Relaxed point defects in BaPdSe (Cmcm)

Each is one defect in a periodic cell, named by the atoms that it adds and removes. Nearby atoms may have rearranged, and its site needn't be the most stable one. Unless it was free, the lattice is the bulk crystal's, which may come from another functional.

One Se vacancy (Ba24Pd24Se23), relaxed in r2SCAN:
71
Lattice="0 8.0961 -6.4514 0 -16.1923 0 -19.2108 0 0" pbc="T T T"
Pd -9.605 -4.074 -6.356
Pd -16.098 -4.091 -6.26
Pd -3.111 -4.091 -6.26
Pd -9.605 4.04 -6.338
Pd 0.001 -7.71 -5.767
Se 0.001 2.162 -5.09
Se -9.605 -2.099 -4.851
Ba -16.073 1.394 -4.868
Ba -3.136 1.394 -4.868
Ba 0.001 5.506 -4.882
Se -15.975 5.831 -4.89
Se -3.234 5.831 -4.89
Ba -16.177 -6.893 -4.818
Ba -3.033 -6.893 -4.818
Ba -9.605 -6.813 -4.843
Se -12.875 -6.416 -4.846
Se -6.334 -6.416 -4.846
Ba -12.796 -2.837 -4.845
Ba -6.413 -2.837 -4.845
Ba 0.001 -2.55 -4.769
Se -15.999 -2.083 -4.803
Se -3.211 -2.083 -4.803
Ba -9.605 1.29 -4.845
Se -12.835 1.853 -4.842
Se -6.375 1.853 -4.842
Ba -12.778 5.346 -4.844
Ba -6.432 5.346 -4.844
Se -9.605 6.018 -4.838
Pd 0.001 0.21 -3.587
Pd -9.605 -4.078 -3.354
Pd -16.125 -4.036 -3.265
Pd -3.085 -4.036 -3.265
Pd -9.605 4.044 -3.328
Pd -15.999 -12.119 -3.158
Pd -3.21 -12.119 -3.158
Pd -12.803 -0.025 -3.226
Pd -6.406 -0.025 -3.226
Pd 0.001 -7.971 -3.132
Pd -12.829 -8.111 -3.05
Pd -6.38 -8.111 -3.05
Ba 0.001 -5.302 -1.805
Se -16.026 -5.965 -1.69
Se -3.183 -5.965 -1.69
Se -12.766 -1.988 -1.682
Se -6.443 -1.988 -1.682
Se -9.605 -13.946 -1.624
Ba -12.82 -13.453 -1.617
Ba -6.389 -13.453 -1.617
Se -12.806 -10.075 -1.556
Se -6.403 -10.075 -1.556
Ba -16.022 -9.403 -1.603
Ba -9.605 -9.374 -1.607
Ba -3.188 -9.403 -1.603
Se -9.605 -5.832 -1.612
Ba -12.829 -5.369 -1.62
Ba -6.381 -5.369 -1.62
Ba -9.605 -1.28 -1.63
Ba -15.927 -1.212 -1.632
Ba -3.282 -1.212 -1.632
Se -16.017 -13.968 -1.535
Se -3.193 -13.968 -1.535
Ba 0.001 -13.535 -1.498
Se 0.001 -10.02 -1.535
Se 0.001 -1.061 -1.481
Pd -16.027 -3.971 -0.232
Pd -3.182 -3.971 -0.232
Pd -12.817 -0.013 -0.193
Pd -6.392 -0.013 -0.193
Pd 0.001 -8.006 -0.067
Pd -12.817 -8.123 -0.006
Pd -6.393 -8.123 -0.006
